Relaxed structures: Ga3Al on amorphous ZrO2

The learned potential PET-MAD made the oxide and the electrode by melting and quenching. DFT then relaxed the atoms toward forces of 0.1 eV/Å.

A periodic stack of oxide and electrode (Al17Ga49O84Zr42), relaxed in r2SCAN:
192
Lattice="10.5 0 0 0 10.5 0 0 0 26.4598" pbc="T T T"
Zr 1.944 2.705 0.282
Zr 1.814 8.232 0.299
Zr 9.438 0.363 0.392
Zr 7.342 3.025 0.632
Zr 9.623 5.744 0.649
O 0.334 9.47 0.656
O 3.143 4.186 0.834
O 3.45 6.691 1.117
O 3.136 1.273 1.222
O 0.781 6.723 1.19
O 5.637 9.738 1.168
O 0.609 4.144 1.267
O 6.091 7.171 1.382
O 0.536 1.548 1.523
O 5.833 1.843 1.659
O 5.817 4.46 1.665
O 2.9 9.209 1.666
O 8.535 4.385 1.806
O 8.363 9.558 1.808
O 8.387 1.641 1.927
Zr 2.083 5.405 2.219
O 8.876 6.886 2.166
Zr 4.469 8.069 2.418
Zr 6.84 0.162 2.64
Zr 2.046 0.394 2.709
Zr 7.137 5.961 2.785
Zr 10.031 2.844 2.903
Zr 5.226 3.229 3.278
O 3.461 4.499 3.433
Zr 9.262 8.467 3.432
O 2.753 7.086 3.643
O 0.529 9.545 3.573
O 3.677 1.873 3.654
O 5.475 9.385 3.734
O 0.627 4.488 3.8
O 5.362 6.742 3.784
O 1.155 1.866 3.989
O 6.884 4.309 4.02
O 6.158 1.493 4.22
O 2.985 9.897 4.246
O 7.76 7.254 4.326
O 7.967 9.827 4.372
O 9.174 1.97 4.58
O 0.058 7.212 4.674
Zr 2.557 3.238 5.031
Zr 4.383 0.542 5.138
Zr 4 5.96 5.138
Zr 1.689 8.419 5.054
O 4.726 3.932 5.367
Zr 6.353 8.241 5.403
Zr 0.156 5.392 5.749
Zr 7.616 0.929 5.813
O 2.293 5.205 5.803
Zr 0.235 1.337 5.911
O 8.795 4.883 5.989
O 3.673 7.884 6.038
O 3.08 1.655 6.146
Zr 6.885 4.383 6.105
O 5.933 10.195 6.198
O 0.807 3.244 6.281
O 5.816 6.286 6.34
O 1.169 10.031 6.301
O 6.937 2.551 6.673
O 9.196 0.68 6.912
Ga 7.932 8.116 7.825
Al 3.456 7.998 7.891
Ga 0.963 7.222 8.021
Al 1.48 9.841 8.088
Al 5.684 6.354 8.228
Ga 1.514 3.205 8.425
Ga 4.005 2.534 8.782
Ga 5.67 8.955 8.851
Ga 3.254 5.503 8.992
Ga 6.202 3.834 9.141
Ga 0.048 5.151 9.142
Ga 8.079 5.794 9.194
Ga 9.802 9.005 9.203
Ga 3.715 10.491 9.23
Ga 0.013 1.256 9.399
Ga 7.97 2.032 9.883
Ga 7.493 9.631 10.504
Ga 3.059 8.194 10.843
Ga 0.397 7.221 11.012
Ga 0.172 3.468 11.246
Ga 4.42 4.102 11.261
Ga 5.576 7.672 11.406
Ga 4.181 1.411 11.452
Ga 6.696 5.118 11.54
Al 2.158 5.413 11.504
Ga 8.285 7.319 11.53
Ga 1.629 1.234 11.556
Ga 0.261 9.646 11.812
Ga 6.726 1.154 12.071
Ga 8.278 3.365 12.332
Al 2.877 3.116 13.128
Ga 8.745 0.032 13.187
Ga 3.379 8.425 13.48
Ga 0.214 2.237 13.765
Ga 6.674 7.194 13.811
Ga 9.44 6.805 13.882
Ga 1.862 6.294 14.1
Ga 2.256 0.327 14.228
Al 4.873 1.14 14.152
Al 0.71 8.681 14.631
Ga 6.911 2.755 14.652
Ga 9.305 4.348 14.685
Ga 5.588 9.362 14.946
Ga 8.346 8.848 15.129
Al 1.544 4.005 15.291
Al 4.39 3.556 15.43
Ga 6.42 5.267 15.42
Ga 4.371 6.918 15.422
Ga 9.746 0.621 15.564
Al 1.24 6.628 16.776
Al 8.098 2.564 17.004
Ga 1.342 2.163 17.18
Ga 0.736 9.157 17.393
Ga 10.164 4.354 17.473
Ga 5.155 9.116 17.465
Ga 3.018 0.011 17.638
Ga 8.105 9.128 17.625
Ga 7.479 4.994 17.729
Ga 4.42 2.327 17.764
Ga 9.352 6.87 18.087
Al 2.361 4.546 18.2
Al 3.564 7.102 18.162
Al 9.701 0.734 18.257
Al 6.698 0.811 18.354
Al 5.062 4.724 18.632
Al 6.534 7.19 18.665
O 2.537 0.194 19.741
Zr 2.072 2.126 19.97
O 10.051 6.64 19.973
O 3.066 7.34 19.956
O 6.97 1.115 20.111
O 2.11 4.561 20.12
O 8.674 4.122 20.52
O 5.011 4.917 20.527
O 6.659 7.113 20.487
O 0.24 2.642 20.6
Zr 8.691 2.091 20.771
Zr 0.11 4.813 20.858
Zr 3.021 9.166 20.878
O 5.01 9.777 20.881
Zr 7.044 5.109 21.212
Zr 3.413 5.799 21.319
O 3.511 2.161 21.419
O 1.012 9.26 21.531
Zr 5.455 1.276 21.55
Zr 9.975 7.901 21.562
O 8.338 9.056 21.608
O 6.688 3.018 21.821
Zr 6.342 8.57 21.9
O 1.157 6.42 22.108
O 8.757 6.244 22.316
O 4.338 7.471 22.378
O 9.045 1.297 22.631
O 0.145 4.113 22.764
O 6.571 10.488 22.779
O 2.914 4.649 22.908
O 3.139 9.735 22.859
O 1.35 1.561 23.107
O 6.363 5.384 23.101
O 4.939 1.977 23.416
Zr 3.032 2.669 23.505
Zr 1.167 10.102 23.506
O 10.042 8.72 23.574
Zr 8.412 10.009 23.661
O 8.302 3.771 23.871
Zr 1.24 5.47 23.936
O 7.139 8.114 23.866
Zr 6.245 3.444 23.995
Zr 9.947 2.607 24.084
Zr 8.034 6.022 24.234
Zr 3.821 8.265 24.248
O 10.167 0.524 24.822
O 1.351 3.505 24.92
O 4.468 4.135 24.904
O 2.387 6.863 24.966
O 10.018 5.626 25.062
O 2.202 9.357 25.115
O 4.983 9.654 25.209
O 3.172 1.692 25.325
O 5.172 7.076 25.365
O 6.29 2.021 25.626
O 7.884 10.033 25.665
O 6.884 4.692 25.759
O 9.1 2.457 26.059
O 8.18 7.022 26.059
Zr 6.626 8.409 26.141
Zr 4.762 0.848 26.35
Zr 4.813 5.347 26.434

A periodic stack of oxide and electrode (Al17Ga49O84Zr42), relaxed in r2SCAN:
192
Lattice="10.5 0 0 0 10.5 0 0 0 26.9492" pbc="T T T"
Zr 6.505 8.204 0.143
Zr 3.923 10.262 0.327
Zr 7.81 1.549 0.371
Zr 3.538 3.132 0.712
O 6.941 10.214 0.825
O 0.163 4.971 0.904
O 7.24 3.491 0.99
O 5.777 6.398 1.155
Zr 9.736 6.615 1.21
O 1.687 2.344 1.271
O 4.74 8.682 1.314
O 2.148 9.984 1.304
O 9.599 2.433 1.413
O 8.002 8.018 1.62
O 4.502 1.367 1.702
O 2.147 7.262 1.77
O 3.788 4.66 2.036
O 10.289 10.255 1.964
Zr 4.049 6.992 2.275
Zr 8.281 9.751 2.524
O 7.646 1.343 2.561
O 8.523 5.441 2.557
Zr 0.655 1.66 2.823
Zr 8.131 3.421 2.884
Zr 1.372 8.748 2.924
O 10.162 7.489 3.138
Zr 5.61 1.053 3.472
O 3.324 8.494 3.646
O 6.125 3.108 3.716
O 6.523 9.746 3.651
O 2.234 2.745 3.883
O 9.893 2.867 3.936
Zr 3.632 4.344 4.018
O 1.316 0.113 4.106
O 4.927 6.127 4.073
Zr 8.833 6.357 4.339
O 2.275 5.652 4.417
O 9.082 9.794 4.47
O 4.007 0.574 4.716
O 8.062 4.377 4.846
O 7.442 7.473 5.234
O 6.602 1.163 5.442
O 1.213 8.335 5.41
Zr 3.42 9.197 5.513
O 4.275 3.167 5.56
O 10.187 5.659 5.627
Zr 7.277 9.749 5.649
Zr 2.635 1.883 5.688
Zr 6.506 3.229 5.817
Zr 9.965 3.506 5.921
Zr 5.528 6.824 5.867
Zr 0.121 10.141 5.949
O 0.439 1.664 6.024
O 5.381 8.931 6.039
Zr 1.606 6.385 6.125
O 3.522 7.205 6.289
O 1.568 3.97 6.511
O 5.909 5.026 6.625
O 2.34 0.006 6.704
O 8.295 2.898 6.889
O 8.824 10.094 6.901
Al 1.972 3.801 8.287
Al 2.547 0.332 8.538
Ga 5.171 4.777 8.552
Ga 4.189 2.404 8.682
Ga 9.336 7.215 8.783
Ga 8.275 2.44 8.875
Ga 8.578 10.136 8.92
Ga 6.053 0.452 9.05
Ga 1.337 6.377 9.099
Al 6.724 7.944 9.187
Ga 0.593 9.247 9.172
Ga 0.301 1.529 9.277
Ga 7.664 5.3 9.339
Ga 3.893 6.659 9.549
Ga 10.273 4.208 9.611
Ga 4.231 9.187 9.618
Al 6.288 3.102 10.508
Ga 3.611 2.807 11.192
Al 0.599 7.568 11.356
Al 8.277 7.111 11.515
Ga 0.46 10.421 11.704
Ga 7.358 9.758 11.752
Al 0.093 2.538 11.875
Ga 4.017 5.239 11.877
Ga 8.098 1.869 12.309
Ga 7.513 4.685 12.313
Ga 10.194 5.164 12.304
Ga 4.892 9.156 12.277
Ga 5.476 1.307 12.358
Ga 5.93 6.792 12.651
Al 2.429 8.977 12.821
Ga 2.397 1.361 12.888
Ga 9.422 8.95 13.023
Ga 1.997 6.048 13.148
Ga 5.307 4.739 14.314
Ga 0.826 3.293 14.415
Ga 5.654 10.348 14.708
Ga 6.123 2.413 14.801
Ga 8.793 2.623 14.938
Ga 3.32 3.046 14.895
Ga 0.018 0.653 15.221
Ga 1.906 7.602 15.222
Ga 8.211 10.083 15.158
Ga 2.488 10.32 15.157
Ga 9.357 5.112 15.337
Ga 9.607 7.669 15.339
Ga 6.95 6.511 15.378
Ga 4.022 6.338 15.967
Ga 1.484 4.87 16.619
Al 5.7 8.556 16.555
Al 4.233 0.454 17.042
Al 6.848 2.894 17.274
Ga 3.472 2.845 17.463
Ga 9.278 1.549 17.687
Ga 9.369 9.294 17.69
Ga 1.235 0.128 17.848
Ga 1.262 7.715 17.767
Al 6.808 0.226 18.013
Ga 9.599 4.221 17.965
Al 7.289 5.571 17.964
Ga 4.904 6.867 18.465
Ga 3.384 9.006 18.525
Al 1.125 2.687 18.581
Al 5.006 4.312 18.731
Al 9.585 6.778 18.702
Al 7.187 8.208 18.887
O 0.983 3.09 20.378
O 5.013 3.684 20.416
O 2.578 5.562 20.377
O 8.239 2.104 20.54
O 9.777 6.585 20.526
O 3.61 9.333 20.48
O 7.513 8.467 20.68
Zr 7.718 0.037 20.813
Zr 0.687 5.127 20.842
O 9.843 0.059 21.118
Zr 3.456 7.306 21.1
O 5.955 1.009 21.314
Zr 6.712 3.172 21.408
Zr 10.008 2.213 21.542
Zr 4.108 0.243 21.823
O 3.021 1.892 21.832
Zr 3.509 3.882 21.923
Zr 8.227 6.898 21.905
O 9.86 4.176 22.135
O 7.248 5.05 22.105
O 4.476 5.884 22.114
O 1.854 7.924 22.21
Zr 0.401 9.566 22.517
O 1.811 4.847 22.639
O 9.555 8.138 22.826
O 4.432 8.776 22.921
O 5.343 3.463 22.963
O 8.25 2.424 23.074
O 6.632 7.556 23.081
O 7.704 10.33 23.104
O 0.192 1.317 23.244
O 2.284 10.194 23.159
Zr 5.755 5.872 23.741
O 4.686 0.762 23.806
O 8.721 6.15 23.881
O 3.149 3.262 24.08
Zr 8.847 4.153 24.055
Zr 6.157 9.379 24.062
Zr 2.8 8.268 24.226
Zr 2.43 1.334 24.396
Zr 8.91 0.87 24.489
O 3.681 6.435 24.488
O 10.34 9.665 24.586
Zr 2.026 5.148 24.656
O 1.155 7.096 24.717
Zr 5.347 2.525 24.814
O 6.862 4.303 24.815
O 0.151 4.438 24.974
Zr 9.483 7.681 24.979
O 6.861 1.313 25.427
O 7.725 8.74 25.356
O 5.998 6.689 25.582
O 9.007 2.724 25.675
O 2.465 9.69 25.727
O 1.027 1.457 25.805
O 5.103 9.298 25.795
O 3.803 1.563 26.086
O 5.01 3.825 26.411
O 2.27 4.108 26.42
O 9.209 0.347 26.502
O 8.436 6.243 26.586
Zr 0.297 3.301 26.806
Zr 6.647 5.113 26.82
Zr 0.587 10.069 26.78
O 10.374 8.156 26.876

A periodic stack of oxide and electrode (Al17Ga49O84Zr42), relaxed in r2SCAN:
192
Lattice="10.5 0 0 0 10.5 0 0 0 26.8364" pbc="T T T"
Zr 1.788 5.641 0.064
Zr 3.773 8.606 0.146
O 0.599 0.976 0.336
Zr 7.803 2.779 0.278
Zr 2.05 2.363 0.678
O 5.967 1.864 0.777
O 4.958 6.894 0.762
O 8.462 0.905 0.875
O 6.449 4.464 1.04
O 2.476 7.249 1.271
O 6.735 9.284 1.325
O 8.074 6.867 1.42
O 2.242 4.231 1.581
O 0.269 6.103 1.645
Zr 4.802 3.613 1.737
O 9.484 9.183 1.705
O 3.482 1.397 1.874
Zr 5.399 0.303 2.123
O 8.838 3.112 2.128
Zr 10.029 0.761 2.151
Zr 9.03 5.191 2.152
O 4.127 9.124 2.25
Zr 0.767 7.957 2.466
O 1.075 2.138 2.699
Zr 4.207 7.105 2.897
Zr 7.736 8.39 2.88
O 1.128 9.969 2.876
O 4.084 5.058 3.023
O 5.59 2.407 3.151
O 6.251 7.047 3.193
O 6.827 10.255 3.533
Zr 2.469 0.832 3.658
Zr 1.858 4.206 3.676
O 10.34 4.388 3.806
O 9.704 7.551 3.792
O 9.085 1.056 3.911
O 7.773 4.9 3.887
O 2.189 7.399 3.863
O 3.067 2.744 4.289
Zr 8.815 3.04 4.386
O 4.301 0.369 4.453
O 4.578 7.059 4.996
O 7.551 8.355 5.02
Zr 5.095 2.843 5.066
Zr 6.584 6.176 5.059
Zr 7.553 0.112 5.34
O 7.095 2.135 5.361
O 2.277 5.048 5.409
O 1.885 0.471 5.66
O 5.579 4.605 5.71
Zr 2.716 6.892 5.788
Zr 9.38 7.795 5.829
O 9.94 2.462 6.007
O 9.437 9.916 6.093
O 8.254 6.196 6.348
Zr 3.949 10.498 6.426
O 0.741 7.33 6.48
O 5.974 10.179 6.554
O 4.207 2.055 6.748
Zr 0.255 0.88 6.779
O 3.233 8.661 6.895
Ga 8.994 5.505 8.221
Al 3.855 2.807 8.346
Al 0.691 6.942 8.292
Ga 5.008 5.19 8.442
Ga 6.5 9.75 8.468
Ga 9.138 2.939 8.613
Al 2.894 8.554 8.676
Ga 2.466 5.195 8.947
Ga 1.224 2.96 8.986
Ga 6.503 3.087 8.995
Ga 8.723 0.411 9.091
Ga 8.533 8.056 9.071
Ga 2.412 0.634 9.171
Ga 5.314 7.649 9.194
Ga 0.418 9.381 9.317
Ga 5.127 0.932 9.708
Ga 7.121 5.752 9.921
Al 2.83 7.15 11.196
Ga 0.847 3.188 11.558
Ga 8.269 0.253 11.694
Ga 3.357 4.491 11.666
Ga 2.095 9.816 11.682
Ga 0.012 8.142 11.826
Ga 8.857 5.492 11.94
Ga 5.647 9.779 11.928
Al 6.031 1.93 12.047
Ga 8.643 2.841 11.996
Al 5.477 7.056 11.961
Ga 6.045 4.513 12.113
Ga 7.933 8.142 12.095
Ga 3.213 1.726 12.151
Ga 0.971 5.638 12.387
Al 0.166 0.849 12.71
Al 3.717 8.643 13.428
Ga 5.735 1.211 14.591
Ga 7.647 4.962 14.565
Ga 8.318 2.453 14.845
Ga 2.14 6.861 14.766
Ga 8.316 10.168 14.764
Ga 0.487 2.663 14.936
Ga 5.034 6.513 14.92
Al 5.138 3.782 14.967
Al 3.09 1.778 15.108
Ga 10.385 5.295 15.097
Ga 7.73 7.47 15.149
Ga 10.278 8.018 15.126
Ga 0.597 10.487 15.222
Al 5.732 9.216 15.289
Al 2.568 4.431 15.736
Ga 3.06 9.558 15.898
Al 6.628 1.979 16.99
Al 3.541 6.814 17.323
Ga 9.624 2.118 17.46
Ga 4.81 4.203 17.726
Ga 4.016 1.181 17.867
Ga 1.698 2.313 17.909
Ga 10.148 5.025 17.851
Ga 8.655 7.827 17.936
Ga 6.011 9.178 17.887
Ga 0.643 10.139 17.997
Ga 7.612 4.262 18.129
Al 8.367 10.462 18.214
Al 6.122 6.544 18.374
Al 2.244 4.813 18.561
Ga 0.875 7.481 18.591
Ga 3.19 9.166 18.562
Zr 6.238 1.555 19.764
O 7.993 0.425 19.936
O 7.51 3.188 19.919
O 5.458 6.596 20.109
O 2.603 4.983 20.38
O 1.003 7.249 20.582
Zr 4.636 4.806 20.69
O 4.846 2.797 20.789
O 7.503 8.351 20.932
Zr 5.387 8.557 20.879
O 5.373 0.114 21.068
O 0.161 3.378 21.077
O 0.261 10.255 21.081
O 9.346 5.533 21.365
Zr 8.597 3.563 21.526
Zr 8.778 9.931 21.525
Zr 0.893 5.39 21.565
Zr 1.702 8.829 21.741
O 2.634 0.328 21.816
Zr 0.889 1.616 21.931
O 6.811 5.003 21.91
O 3.669 8.175 22.002
Zr 4.244 1.453 22.339
O 9.196 1.54 22.264
Zr 7.945 6.795 22.264
O 2.555 2.813 22.363
O 9.58 8.182 22.469
O 6.572 2.256 22.643
O 4.319 5.184 22.683
O 6.043 7.746 22.9
O 1.645 6.94 23.067
O 7.651 10.11 23.192
O 0.734 4.499 23.517
O 8.343 3.795 23.586
Zr 6.044 4.118 23.673
Zr 3.697 6.818 23.684
O 1.179 9.386 23.656
O 0.85 1.709 23.94
O 4.845 0.325 24.006
Zr 7.935 1.591 24.01
O 4.341 2.891 24.056
O 8.889 6.346 24.075
Zr 2.303 3.363 24.349
Zr 10.448 7.752 24.307
Zr 6.103 9.224 24.358
Zr 9.711 4.51 25.003
O 6.088 5.581 24.988
O 4.394 8.133 25.037
O 2.928 5.526 25.163
Zr 1.089 0.118 25.325
O 6.58 2.806 25.284
O 7.092 0.284 25.512
O 9.123 2.451 25.545
O 9.814 9.352 25.473
O 2.684 1.483 25.634
O 0.314 6.329 25.735
Zr 4.893 1.603 25.777
O 7.15 8.112 25.757
O 1.063 3.756 26.105
O 2.019 9.104 26.242
O 3.913 3.241 26.757
O 8.675 4.759 26.796
Zr 6.668 6.284 26.78
Zr 8.215 9.588 26.786
O 4.704 10.338 26.819

A periodic stack of oxide and electrode (Al17Ga49O84Zr42), relaxed in r2SCAN:
192
Lattice="10.5 0 0 0 10.5 0 0 0 27.0169" pbc="T T T"
Zr 9.01 9.035 0.294
Zr 7.153 5.805 0.374
Zr 10 4.086 0.52
Zr 3.772 7.46 0.501
O 4.966 9.123 0.483
O 2.652 0.472 0.565
O 8.612 2.373 0.665
O 1.204 2.739 0.795
Zr 6.495 2.38 1.031
O 1.975 8.257 1.019
O 0.984 5.249 1.117
O 7.534 7.784 1.115
O 0.052 10.486 1.104
O 5.362 6.44 1.293
O 5.36 0.868 1.667
O 6.429 4.308 1.736
O 9.99 7.913 1.688
O 8.676 5.371 1.806
O 8.005 10.224 1.782
O 3.344 3.986 1.907
Zr 6.119 9.528 2.204
Zr 1.936 9.939 2.2
Zr 1.122 6.742 2.39
Zr 9.422 1.234 2.457
O 3.281 6.884 2.599
O 9.943 3.27 2.688
Zr 4.674 5.205 2.794
O 7.486 2.076 3.017
Zr 8.446 7.285 3.029
Zr 1.727 3.167 3.064
O 3.775 9.725 3.143
O 1.045 1.056 3.246
Zr 7.933 4.071 3.352
O 6.396 7.989 3.515
O 1.748 5.025 3.84
O 10.229 6.568 3.829
O 1.428 8.542 3.814
O 5.769 3.961 4.01
O 3.396 2.42 4.149
O 6.258 0.013 4.167
O 7.754 5.805 4.33
O 9.277 0.864 4.452
Zr 3.377 7.704 4.623
Zr 4.165 0.603 4.74
O 4.329 5.918 4.736
O 8.701 8.471 4.652
O 0.816 3.006 5.112
Zr 7.406 1.438 5.204
O 8.079 3.412 5.334
Zr 0.041 7.84 5.448
Zr 0.641 1.007 5.497
Zr 6.691 8.68 5.488
O 4.631 8.924 5.61
O 2.462 0.257 5.653
Zr 4.65 3.785 5.678
O 1.903 6.968 5.83
O 5.419 1.838 5.877
Zr 1.241 4.868 5.851
O 9.919 5.951 6.305
O 10.429 9.7 6.347
Zr 7.935 5.327 6.391
O 2.929 4.228 6.549
O 7.583 10.282 6.516
O 7.064 7.102 6.572
O 6.017 4.533 6.972
Al 9.089 10.125 7.492
Ga 9.852 1.994 8.114
Al 5.623 4.734 8.71
Ga 1.857 1.112 9.022
Ga 8.396 3.734 9.135
Ga 0.83 6.354 9.117
Ga 9.571 8.181 9.099
Ga 1.989 8.898 9.127
Ga 0.883 3.79 9.173
Ga 3.349 6.381 9.202
Ga 5.716 7.295 9.155
Ga 8.096 6.229 9.397
Al 3.423 3.397 9.452
Ga 9.491 0.256 10.122
Ga 6.072 9.432 10.29
Ga 6.139 2.986 10.495
Ga 7.055 0.871 11.588
Ga 8.878 3.743 11.725
Ga 4.287 7.611 11.659
Ga 1.428 0.517 11.797
Ga 3.371 5.083 11.774
Ga 0.729 5.906 11.756
Ga 7.13 7.605 11.842
Ga 4.015 10.313 11.843
Ga 1.027 3.219 11.948
Ga 9.797 8.482 11.874
Ga 3.831 2.448 12.039
Ga 6.501 4.917 12.174
Ga 1.899 8.301 12.392
Ga 9.514 1.101 12.694
Al 8.922 6.082 13.078
Al 5.072 6.485 13.924
Ga 6.46 0.201 14.008
Ga 4.109 3.902 14.251
Ga 3.81 0.495 14.46
Ga 1.097 4.1 14.58
Ga 1.214 0.445 14.674
Ga 8.029 2.479 14.77
Ga 6.706 8.225 15.003
Ga 9.045 10.416 15.086
Ga 9.269 7.634 15.217
Ga 1.233 8.283 15.19
Ga 2.656 6.057 15.254
Al 3.93 8.47 15.344
Ga 9.204 4.754 15.431
Al 6.428 4.726 15.468
Al 5.473 2.111 15.757
Ga 2.62 2.536 16.155
Al 10.302 2.207 16.273
Ga 5.667 8.863 17.435
Al 8.184 8.602 17.498
Al 8.134 0.836 17.693
Ga 2.409 4.947 17.816
Ga 10.336 7.17 17.839
Ga 1.976 8.858 17.809
Ga 8.019 4.703 17.903
Ga 3.866 7.097 17.857
Al 5.447 4.943 18.062
Ga 1.882 0.961 18.245
Ga 6.195 2.357 18.287
Al 4.42 0.293 18.481
Al 10.46 4.697 18.764
Al 10.162 9.829 18.788
Ga 10.105 2.061 18.86
Al 3.635 2.916 18.894
Al 6.905 6.98 19.184
O 4.25 10.053 20.198
O 5.859 7.865 20.541
O 0.154 4.923 20.616
O 7.711 6.107 20.633
Zr 3.466 8.103 20.632
O 10.051 9.643 20.559
O 3.048 3.034 20.659
O 1.672 7.14 20.8
Zr 2.244 4.98 20.878
O 3.905 6.123 21.053
O 7.513 0.497 21.245
Zr 2.99 1.05 21.256
O 5.706 3.92 21.51
Zr 5.977 9.713 21.538
Zr 5.886 5.887 21.643
Zr 9.611 0.96 21.702
O 8.602 2.958 21.661
Zr 8.969 4.994 21.835
Zr 0.389 8.284 21.859
O 2.182 9.589 21.882
O 4.966 1.047 22.055
Zr 6.66 2.303 22.083
O 0.921 1.864 22.382
O 4.452 8.715 22.645
O 9.644 6.967 22.771
O 2.201 4.675 22.875
O 10.212 9.832 23.002
O 7.316 5.347 23.114
O 7.052 8.876 23.134
O 4.965 6.281 23.532
O 8.425 1.035 23.616
O 9.934 4.518 23.588
O 1.609 7.473 23.762
Zr 1.033 3.283 23.911
O 6.661 2.792 24.023
Zr 2.783 9.26 23.971
Zr 8.689 9.548 24.286
Zr 3.078 5.952 24.493
Zr 6.034 4.663 24.591
Zr 5.734 8.266 24.641
Zr 10.265 6.296 24.705
O 4.095 4.22 24.898
O 4.562 10.094 24.89
O 1.605 10.294 25.11
O 1.311 5.033 25.287
O 3.696 7.814 25.311
Zr 8.104 2.065 25.408
O 2.175 2.389 25.371
O 9.749 8.148 25.499
O 10.133 2.738 25.59
O 6.273 6.483 25.691
O 7.269 9.012 25.711
O 9.295 0.248 25.928
O 7.06 3.93 26.274
O 9.174 5.547 26.267
Zr 0.827 1.061 26.411
O 6.595 1.151 26.363
O 3.275 5.752 26.639
Zr 4.515 0.545 26.688
Zr 2.931 3.743 26.827
O 4.563 2.604 26.999
